Relaxed structures: Fm-3m CdF2(111) on P-3m1 SrMg2As2(0001)

4 cells of CdF2(111) on 3 of SrMg2As2(0001), with [1-10] along [1-100]; the film is strained by +0.2% and +0.2% in the plane and −0.1% along its normal. The learned potential PET-MAD placed the film on the substrate, for up to three pairs of terminations. DFT then relaxed up to 6 Å on each side of the interface, with the rest of the substrate held and the rest of the film rigid, and the same atoms of each slab alone.

The interface (18 As, 24 Cd, 48 F, 18 Mg and 9 Sr atoms), relaxed in r2SCAN+rVV10:
117
Lattice="0 7.6245 0 -6.603 -3.8122 0 0 0 53.76" pbc="T T F"
Mg -4.406 -2.538 7.199
Mg -2.205 1.274 7.199
Mg -0.004 5.087 7.199
As -2.204 -1.269 7.785
As -4.405 2.544 7.785
As -0.003 2.544 7.785
Sr -6.602 -3.808 9.796
Sr -4.401 0.004 9.796
Sr -2.2 3.816 9.796
As -4.402 -2.542 11.715
As -2.201 1.271 11.715
As 0 5.083 11.715
Mg -2.201 -1.271 12.521
Mg -4.402 2.541 12.521
Mg 0 2.542 12.521
Mg -4.402 -2.542 14.42
Mg -2.201 1.271 14.42
Mg 0 5.083 14.42
As -2.201 -1.271 15.226
As -4.402 2.541 15.226
As 0 2.542 15.226
Sr -4.402 0 17.165
Sr 0 0 17.165
Sr -2.201 3.812 17.165
As -4.402 -2.542 19.103
As -2.201 1.271 19.103
As 0 5.083 19.103
Mg -2.201 -1.271 19.91
Mg -4.402 2.541 19.91
Mg 0 2.542 19.91
Mg -4.402 -2.542 21.808
Mg -2.201 1.271 21.808
Mg 0 5.083 21.808
As -2.197 -1.263 22.62
As -4.394 2.538 22.622
As -0.003 2.54 22.62
Sr -4.425 0.043 24.566
Sr -2.134 3.824 24.565
Sr -0.009 7.58 24.57
As -4.384 5.088 26.141
As -2.165 1.266 26.72
As -6.586 1.282 26.852
Mg -6.425 -1.386 27.282
Mg -2.367 -1.334 27.265
Mg -4.329 2.732 27.258
F -3.732 3.244 29.036
F -6.214 -2.112 29.085
F -3.078 -1.142 29.082
Cd -2.081 1.271 29.445
F -6.442 1.159 30.23
Cd -2.046 4.904 30.246
Cd -5.119 -0.614 30.255
Cd -5.522 3.181 30.279
F -1.054 -0.332 30.745
F -3.882 1.131 30.836
F -1.391 2.892 30.854
F -4.263 4.998 31.016
F -5.418 -0.652 32.455
F -5.399 3.041 32.486
F -1.991 5.081 32.474
F -2.052 1.188 32.831
Cd -0.987 3.098 33.248
Cd -4.233 1.202 33.267
Cd -4.262 5.023 33.304
Cd -0.967 6.951 33.285
F -6.385 -2.598 34.048
F -6.462 1.194 34.049
F -3.191 3.182 34.034
F -3.215 -0.757 34.054
F -4.261 1.206 35.59
F -0.96 3.112 35.59
F -4.261 5.019 35.59
F -0.96 6.925 35.59
Cd -6.462 -2.606 36.365
Cd -3.161 -0.7 36.365
Cd -6.462 1.206 36.365
Cd -3.161 3.112 36.365
F -5.362 -0.7 37.141
F -2.06 1.206 37.141
F -5.362 3.112 37.141
F -2.06 5.019 37.141
F -6.462 -2.606 38.691
F -3.161 -0.7 38.691
F -6.462 1.206 38.691
F -3.161 3.112 38.691
Cd -5.362 -0.7 39.466
Cd -2.06 1.206 39.466
Cd -5.362 3.112 39.466
Cd -2.06 5.019 39.466
F -4.261 1.206 40.241
F -0.96 3.112 40.241
F -4.261 5.019 40.241
F -0.96 6.925 40.241
F -5.362 -0.701 41.777
F -2.061 1.206 41.777
F -5.362 3.112 41.777
F -2.061 5.018 41.777
Cd -4.262 1.206 42.556
Cd -0.96 3.112 42.556
Cd -4.262 5.018 42.556
Cd -0.96 6.924 42.556
F -6.461 -2.605 43.314
F -3.16 -0.699 43.314
F -6.461 1.207 43.314
F -3.16 3.113 43.314
F -4.261 1.206 44.857
F -0.96 3.113 44.857
F -4.261 5.019 44.857
F -0.96 6.925 44.857
Cd -6.46 -2.606 45.647
Cd -3.159 -0.7 45.647
Cd -6.46 1.206 45.647
Cd -3.159 3.113 45.647
F -5.361 -0.699 46.422
F -2.059 1.207 46.422
F -5.361 3.114 46.422
F -2.059 5.02 46.422

The strained slab of Fm-3m CdF2(111) alone (24 Cd and 48 F atoms), relaxed in r2SCAN+rVV10:
72
Lattice="0 7.6245 0 -6.603 -3.8122 0 0 0 30.24" pbc="T T F"
F -6.434 -2.592 6.625
F -3.132 -0.686 6.624
F -6.433 1.22 6.625
F -3.132 3.126 6.626
Cd -5.333 -0.686 7.4
Cd -2.032 1.219 7.399
Cd -5.333 3.126 7.399
Cd -2.031 5.032 7.399
F -4.233 1.22 8.166
F -0.932 3.125 8.166
F -4.232 5.032 8.166
F -0.931 6.938 8.166
F -5.334 -0.687 9.717
F -2.033 1.219 9.717
F -5.334 3.125 9.716
F -2.033 5.031 9.717
Cd -4.234 1.219 10.484
Cd -0.933 3.125 10.484
Cd -4.234 5.031 10.484
Cd -0.933 6.937 10.484
F -6.435 -2.594 11.252
F -3.134 -0.687 11.251
F -6.435 1.218 11.251
F -3.134 3.125 11.252
F -4.235 1.218 12.794
F -0.934 3.124 12.794
F -4.235 5.03 12.794
F -0.934 6.936 12.794
Cd -6.436 -2.594 13.57
Cd -3.135 -0.688 13.57
Cd -6.436 1.218 13.57
Cd -3.135 3.124 13.57
F -5.336 -0.688 14.345
F -2.034 1.218 14.345
F -5.336 3.124 14.345
F -2.034 5.03 14.345
F -6.436 -2.594 15.895
F -3.135 -0.688 15.895
F -6.436 1.218 15.895
F -3.135 3.124 15.895
Cd -5.336 -0.688 16.67
Cd -2.034 1.218 16.67
Cd -5.336 3.124 16.67
Cd -2.034 5.03 16.67
F -4.235 1.218 17.445
F -0.934 3.124 17.445
F -4.235 5.03 17.445
F -0.934 6.936 17.445
F -5.336 -0.689 18.981
F -2.035 1.217 18.981
F -5.336 3.123 18.981
F -2.035 5.03 18.981
Cd -4.236 1.217 19.76
Cd -0.934 3.123 19.76
Cd -4.236 5.029 19.76
Cd -0.934 6.936 19.76
F -6.435 -2.594 20.518
F -3.134 -0.687 20.518
F -6.435 1.219 20.518
F -3.134 3.125 20.518
F -4.235 1.218 22.061
F -0.933 3.124 22.061
F -4.235 5.03 22.061
F -0.933 6.936 22.061
Cd -6.434 -2.594 22.852
Cd -3.133 -0.688 22.852
Cd -6.434 1.218 22.852
Cd -3.133 3.124 22.852
F -5.335 -0.687 23.626
F -2.033 1.219 23.626
F -5.335 3.125 23.626
F -2.033 5.031 23.626
